Relaxed structures from a DFT study of an O vacancy near the interface of amorphous HfO2 on amorphous InGa3Zn2O8

They can include metastable forms and reference structures, such as a clean host or a free molecule. Learned potentials proposed many of the starting structures, and made any amorphous part.

A reaction's end (Ga30HHf40In10O159Zn20, charge +1), relaxed in HSE06:
260
Lattice="11 0 0 0 11 0 0 0 25.96" pbc="T T T"
O 6.282 8.403 0.001
Ga 0.846 4.806 0.164
O 0.66 1.335 0.426
Ga 1.8 9.34 0.578
O 4.495 5.752 0.72
O 4.259 10.968 0.686
O 10.294 5.805 0.894
O 0.463 8.086 0.87
O 3.437 8.446 0.891
Zn 4.746 1.834 1.129
In 9.798 2.412 1.114
O 7.752 9.945 1.282
O 1.821 5.495 1.644
O 7.217 5.759 1.569
Zn 7.335 0.818 1.747
Zn 7.079 7.903 1.741
In 9.803 9.754 1.839
Zn 5.712 4.561 2.048
O 1.061 10.351 1.966
Ga 4.506 9.746 2.106
Ga 1.405 1.272 2.183
O 6.238 2.6 2.166
O 3.145 2.002 2.26
Ga 0.516 6.742 2.259
O 8.982 7.722 2.335
O 0.596 3.023 2.404
In 3.464 6.746 2.439
O 9.372 0.823 2.471
O 8.912 3.703 2.534
Ga 8.879 5.589 2.516
Zn 2.614 3.839 2.705
O 5.234 8.044 2.834
O 5.779 0.025 2.979
O 1.728 7.822 3.132
O 4.236 4.904 3.353
O 10.571 5.78 3.526
O 3.358 10.119 3.501
Zn 7.562 2.874 3.635
Ga 1.514 9.623 3.733
Zn 4.032 0.954 3.779
Ga 0.153 4.062 3.898
O 10.277 9.594 3.964
O 1.165 0.732 4.092
O 8.134 6.017 4.259
In 10.079 0.76 4.505
In 9.014 7.922 4.484
Ga 6.741 10.635 4.48
O 1.889 4.302 4.555
Ga 5.425 7.861 4.701
O 7.075 8.869 4.684
O 8.023 0.947 4.939
O 3.485 6.905 4.87
O 10.238 2.953 5.037
O 6.604 3.545 5.112
Ga 3.464 5.059 5.149
O 3.659 1.953 5.312
Ga 7.199 5.179 5.563
O 1.588 9.282 5.576
O 5.896 6.439 5.724
O 5.855 0.252 5.964
In 1.871 1.247 6.041
Ga 2.755 8.026 6.116
Zn 5.053 2.897 6.189
O 4.559 8.699 6.324
O 9.7 7.891 6.436
O 10.786 0.317 6.545
Zn 10.992 9.306 6.678
Ga 7.455 1.117 6.762
Ga 10.412 3.398 6.808
O 4.069 4.541 6.822
Ga 4.718 10.387 7.091
O 1.009 2.631 7.33
O 10.512 5.146 7.286
O 7.926 5.185 7.281
Zn 5.638 7.25 7.411
O 3.001 10.998 7.385
O 6.315 2.318 7.585
O 9.067 2.321 7.586
Ga 9.095 6.617 7.617
O 2.015 7.451 7.691
O 8.3 10.771 7.793
Ga 9.92 0.632 8.21
O 7.381 7.656 8.235
Zn 0.889 5.921 8.262
O 5.767 10.398 8.578
In 7.667 3.615 8.708
O 0.369 9.861 8.656
Ga 4.199 4.696 8.753
Ga 7.422 9.428 8.845
O 4.518 6.682 8.885
Ga 2.176 10.374 8.914
Zn 1.743 2.699 9.03
O 3.743 2.909 9.133
Zn 5.517 1.481 9.168
O 10.163 6.926 9.199
Ga 2.816 7.419 9.423
O 5.987 4.659 9.548
O 2.334 5.504 9.575
O 3.429 9.2 9.58
O 1.955 0.821 9.983
O 9.914 1.019 10.046
Ga 10.69 8.738 10.007
O 7.166 2.079 10.127
O 8.912 9.364 10.131
In 6.317 6.656 10.168
O 8.808 4.194 10.488
O 6.386 8.846 10.478
O 1.305 7.887 10.576
Ga 9.519 5.899 10.672
Ga 4.827 9.881 10.69
O 4.826 0.696 10.75
O 1.066 3.21 10.75
Ga 8.309 0.943 10.996
In 3.373 2.064 11.139
Zn 0.505 0.535 11.179
O 8.126 6.903 11.175
Ga 1.81 4.88 11.37
Zn 7.245 3.477 11.66
O 3.481 4.079 11.68
O 10.961 5.41 11.665
Ga 7.907 8.84 11.674
O 0.085 9.672 11.828
O 5.166 6.63 11.893
In 10.307 3.16 12.043
O 7.631 10.724 12.189
O 4.456 9.368 12.4
O 8.427 2.086 12.507
Ga 4.752 5.022 12.532
Ga 1.129 8.115 12.471
O 2.068 6.409 12.787
O 2.933 1.111 12.914
O 0.114 1.349 12.924
O 6.039 3.84 13.056
Zn 5.668 8.059 13.177
O 1.218 3.83 13.333
O 10.58 7.509 13.404
O 7.567 8.3 13.372
Zn 10.384 10.467 13.448
Zn 3.406 10.317 13.594
O 9.592 4.314 13.694
Hf 0.182 5.599 13.822
O 2.107 8.69 14.048
Hf 7.417 0.854 14.056
Hf 1.762 2.134 14.11
O 4.219 5.29 14.317
Zn 8.96 7.636 14.508
Hf 3.132 6.961 14.652
O 8.877 10.735 14.7
O 5.731 1.875 14.914
O 4.911 7.916 14.964
O 0.317 10.549 15.136
Hf 5.306 3.824 15.165
O 6.186 10.492 15.248
O 8.557 2.177 15.295
O 1.607 5.754 15.295
O 3.085 10.836 15.449
O 3.169 2.902 15.479
Hf 8.863 4.203 15.622
O 7.018 4.952 15.574
O 10.013 5.948 15.583
O 0.696 1.949 15.815
Hf 9.977 0.865 16.058
O 8.011 7.877 16.17
Hf 1.565 9.454 16.166
Hf 4.767 0.591 16.294
Hf 6.182 8.748 16.366
O 2.679 7.675 16.587
O 10.97 8.087 16.787
O 10.994 4.048 16.935
Hf 0.625 6.167 17.004
Hf 1.921 2.968 17.17
O 5.316 3.976 17.173
O 4.765 9.779 17.467
O 10.007 10.391 17.498
O 8.442 4.326 17.613
O 5.484 7.209 17.61
O 6.077 1.188 17.744
Hf 6.781 5.58 17.81
Hf 9.095 8.479 17.8
O 3.542 1.785 17.889
O 9.583 1.842 17.888
O 2.13 10.078 17.946
O 2.147 4.82 18.005
O 7.401 9.631 18.043
Hf 3.662 8.097 18.408
O 1.086 1.708 18.619
Hf 10.073 3.687 18.737
O 8.211 6.815 18.702
Hf 5.31 2.81 18.864
O 10.762 5.773 18.86
O 1.696 7.547 19.07
Hf 10.287 0.422 19.159
Hf 6.658 0.065 19.368
Hf 2.743 0.472 19.37
O 6.117 4.738 19.474
O 3.834 6.404 19.622
O 10.111 8.428 19.591
O 7.023 2.159 19.89
Hf 1.777 5.623 19.896
O 4.724 0.963 20.046
O 3.533 9.45 20.023
H 10.076 2.059 20.234
O 8.88 4.48 20.16
O 8.59 10.943 20.2
O 0.652 3.878 20.307
O 0.866 10.751 20.253
Hf 9.442 6.456 20.421
O 4.218 3.431 20.468
Hf 0.906 8.733 20.566
O 6.298 9.834 20.977
O 2.391 1.627 21.194
Hf 4.737 5.343 21.158
Hf 7.65 3.374 21.346
O 0.4 6.747 21.286
O 8.127 7.695 21.357
Hf 0.542 2.321 21.568
O 2.675 5.569 21.718
Hf 4.473 9.072 21.847
Hf 8.227 9.641 21.847
Hf 4.244 2.008 22.029
O 6.622 4.967 21.986
O 5.324 7.207 21.977
O 10.358 9.429 22.004
O 2.351 8.422 22.065
O 9.362 2.84 22.332
O 9.116 5.666 22.441
O 6.383 2.191 22.616
O 4.31 10.971 22.557
O 4.277 3.939 22.936
Hf 7.258 6.694 22.952
O 0.789 3.48 23.142
Hf 1.687 6.77 23.051
O 0.45 0.946 23.264
O 7.189 8.748 23.456
O 8.749 10.74 23.532
Hf 9.864 4.272 23.668
Hf 10.754 10.139 23.809
O 0.446 8.193 24.014
O 4.261 8.891 24.003
O 3.249 1.677 24.074
O 0.325 5.757 24.442
O 3.125 6.335 24.393
O 5.813 5.954 24.474
Hf 6.898 2.182 24.591
O 8.047 3.886 24.566
Hf 3.942 10.805 24.589
Hf 1.356 2.121 24.698
O 8.456 6.717 24.728
O 6.074 0.262 24.76
Hf 4.109 4.508 24.8
O 1.9 10.309 24.978
Hf 7.548 9.909 25.139
Hf 10.228 7.316 25.37
Hf 4.66 7.441 25.366
O 5.368 3.035 25.55
O 10.66 3.449 25.463
O 2.339 3.798 25.515
O 9.649 9.389 25.498
Zn 7.345 5.379 25.668
O 8.195 1.403 25.946

A reaction's end (Ga30HHf40In10O159Zn20, charge +1), relaxed in HSE06:
260
Lattice="11 0 0 0 11 0 0 0 25.96" pbc="T T T"
O 6.253 8.455 0.004
Ga 0.807 4.825 0.189
O 0.627 1.358 0.382
Ga 1.766 9.362 0.574
O 4.462 5.772 0.728
O 4.209 10.98 0.678
O 10.268 5.843 0.903
O 0.389 8.146 0.89
O 3.395 8.461 0.896
Zn 4.715 1.844 1.122
In 9.749 2.417 1.105
O 7.747 9.963 1.279
O 1.79 5.519 1.649
O 7.178 5.792 1.595
Zn 7.306 0.833 1.744
Zn 7.051 7.936 1.743
In 9.788 9.762 1.842
O 1.04 10.388 1.957
Zn 5.684 4.574 2.059
Ga 4.471 9.761 2.1
Ga 1.374 1.296 2.153
O 3.114 2.021 2.248
O 6.217 2.609 2.152
Ga 0.479 6.769 2.265
O 8.951 7.738 2.347
O 0.565 3.04 2.387
O 9.347 0.838 2.463
O 8.875 3.719 2.523
Ga 8.846 5.607 2.529
In 3.434 6.761 2.452
Zn 2.591 3.852 2.711
O 5.203 8.061 2.834
O 5.753 0.034 2.966
O 1.696 7.851 3.125
O 4.21 4.909 3.354
O 10.546 5.789 3.528
O 3.331 10.137 3.499
Zn 7.537 2.884 3.633
Ga 1.486 9.651 3.734
Zn 3.998 0.97 3.772
Ga 0.13 4.072 3.894
O 10.262 9.61 3.961
O 1.143 0.749 4.086
O 8.117 6.028 4.273
In 10.061 0.773 4.505
In 8.994 7.936 4.493
Ga 6.715 10.645 4.469
O 1.864 4.311 4.552
Ga 5.408 7.867 4.7
O 7.054 8.88 4.675
O 8.003 0.951 4.931
O 3.456 6.906 4.859
O 10.213 2.961 5.03
O 6.576 3.553 5.106
Ga 3.443 5.06 5.154
O 3.637 1.968 5.307
Ga 7.178 5.182 5.571
O 1.571 9.29 5.575
O 5.872 6.441 5.721
O 5.834 0.258 5.957
In 1.857 1.245 6.04
Ga 2.736 8.028 6.111
Zn 5.035 2.897 6.197
O 4.542 8.698 6.316
O 9.689 7.894 6.438
O 10.774 0.319 6.544
Zn 10.981 9.307 6.687
Ga 7.439 1.11 6.76
Ga 10.399 3.401 6.804
O 4.051 4.542 6.822
Ga 4.708 10.382 7.088
O 0.996 2.633 7.325
O 10.507 5.149 7.275
O 7.919 5.177 7.28
Zn 5.625 7.249 7.413
O 2.993 10.996 7.378
O 6.306 2.314 7.584
O 9.056 2.32 7.582
Ga 9.089 6.611 7.616
O 2.011 7.439 7.685
O 8.291 10.767 7.785
Ga 9.906 0.637 8.205
O 7.377 7.649 8.225
Zn 0.885 5.909 8.264
O 5.766 10.387 8.568
In 7.656 3.608 8.714
O 0.371 9.842 8.652
Ga 4.184 4.687 8.76
Ga 7.422 9.418 8.841
O 4.514 6.678 8.887
Ga 2.173 10.362 8.906
Zn 1.738 2.689 9.023
O 3.739 2.893 9.122
Zn 5.513 1.473 9.17
O 10.163 6.91 9.198
Ga 2.813 7.408 9.419
O 5.976 4.652 9.54
O 2.337 5.486 9.571
O 3.427 9.19 9.57
O 1.948 0.808 9.973
O 9.913 1.007 10.04
Ga 10.691 8.722 10.006
O 7.164 2.065 10.132
O 8.915 9.351 10.121
In 6.314 6.644 10.169
O 8.804 4.18 10.486
O 6.391 8.837 10.473
O 1.307 7.864 10.573
O 4.82 0.678 10.743
Ga 9.522 5.882 10.673
Ga 4.826 9.864 10.684
O 1.081 3.193 10.751
Ga 8.313 0.929 10.999
In 3.365 2.045 11.131
Zn 0.503 0.508 11.171
O 8.128 6.891 11.165
Ga 1.822 4.861 11.381
Zn 7.266 3.46 11.675
O 3.503 4.06 11.668
O 10.957 5.38 11.668
Ga 7.916 8.826 11.671
O 0.088 9.646 11.828
O 5.173 6.611 11.898
In 10.322 3.138 12.055
O 7.656 10.704 12.196
O 4.459 9.338 12.389
O 8.444 2.067 12.51
Ga 4.766 5 12.535
Ga 1.135 8.085 12.469
O 2.08 6.379 12.777
O 2.943 1.079 12.905
O 0.131 1.324 12.913
O 6.069 3.842 13.07
Zn 5.679 8.043 13.178
O 1.245 3.813 13.32
O 10.588 7.478 13.402
O 7.578 8.276 13.367
Zn 10.405 10.453 13.456
Zn 3.413 10.287 13.584
O 9.628 4.261 13.734
Hf 0.192 5.571 13.826
O 2.118 8.652 14.044
Hf 7.456 0.823 14.076
Hf 1.78 2.113 14.1
O 4.246 5.264 14.325
Zn 8.968 7.611 14.504
Hf 3.155 6.932 14.654
O 8.908 10.694 14.722
O 5.767 1.862 14.909
O 4.933 7.89 14.968
O 0.351 10.524 15.138
Hf 5.354 3.814 15.173
O 6.21 10.461 15.24
O 8.587 2.13 15.317
O 1.621 5.731 15.294
O 3.201 2.869 15.45
O 3.121 10.778 15.443
O 7.074 4.904 15.625
O 10.025 5.926 15.587
Hf 8.937 4.138 15.691
O 0.718 1.926 15.802
Hf 10.011 0.814 16.102
O 8.047 7.859 16.174
Hf 1.585 9.407 16.155
Hf 4.791 0.57 16.261
Hf 6.217 8.714 16.375
O 2.723 7.646 16.582
O 0 8.056 16.791
O 10.993 4.015 16.929
Hf 0.616 6.115 17
Hf 1.941 2.956 17.142
O 5.312 3.995 17.195
O 4.823 9.771 17.507
O 10.041 10.382 17.546
O 5.521 7.182 17.622
O 6.108 1.171 17.699
O 8.473 4.284 17.671
O 3.585 1.765 17.834
Hf 6.83 5.524 17.822
Hf 9.141 8.483 17.798
O 9.601 1.827 17.9
O 2.194 10.01 17.924
O 2.153 4.815 17.986
O 7.425 9.595 18.028
Hf 3.692 8.08 18.397
O 1.164 1.714 18.579
O 8.236 6.786 18.711
Hf 5.304 2.754 18.828
Hf 10.141 3.605 18.805
O 10.793 5.749 18.881
O 1.728 7.544 19.083
Hf 6.61 0 19.324
Hf 2.76 0.438 19.302
Hf 10.236 0.473 19.277
O 6.271 4.607 19.529
O 3.865 6.348 19.611
O 10.116 8.381 19.604
O 6.986 2.073 19.857
Hf 1.791 5.623 19.879
O 4.72 0.915 19.99
O 3.543 9.411 20.026
O 8.966 4.416 20.242
O 0.886 10.729 20.209
O 8.53 10.909 20.205
O 0.749 3.872 20.296
Hf 9.452 6.447 20.413
O 4.279 3.42 20.482
Hf 0.91 8.729 20.548
O 6.273 9.799 20.979
O 2.456 1.568 21.123
Hf 7.493 3.441 21.181
Hf 4.685 5.352 21.207
O 0.391 6.741 21.298
Hf 0.64 2.264 21.436
O 8.128 7.685 21.372
O 2.664 5.586 21.731
Hf 4.456 9.085 21.846
Hf 8.203 9.64 21.841
Hf 4.245 2.009 22.036
O 6.561 4.991 22.026
O 5.3 7.222 21.997
O 10.337 9.44 21.996
O 2.322 8.437 22.08
O 9.066 5.627 22.436
O 9.077 2.7 22.47
O 6.331 2.225 22.593
O 4.308 10.983 22.559
H 9.062 1.764 22.74
O 4.222 3.949 22.955
Hf 7.231 6.713 22.956
O 0.573 3.463 23.099
Hf 1.651 6.789 23.051
O 0.419 0.952 23.21
O 7.211 8.775 23.482
O 8.727 10.849 23.478
Hf 9.806 4.327 23.726
Hf 10.747 10.151 23.789
O 3.172 1.686 24.037
O 0.416 8.197 24.018
O 4.236 8.914 24.012
O 0.271 5.768 24.448
O 3.089 6.368 24.404
O 5.781 5.987 24.488
Hf 1.28 2.17 24.646
Hf 6.839 2.225 24.573
Hf 3.89 10.828 24.58
O 6.018 0.304 24.75
O 8.008 3.901 24.661
O 8.445 6.684 24.717
Hf 4.064 4.546 24.814
O 1.852 10.299 24.956
Hf 7.523 9.983 25.139
Hf 10.188 7.346 25.372
Hf 4.634 7.476 25.375
O 9.601 9.413 25.441
O 5.306 3.05 25.546
O 10.611 3.485 25.493
O 2.279 3.831 25.474
Zn 7.291 5.408 25.698
O 8.146 1.375 25.907
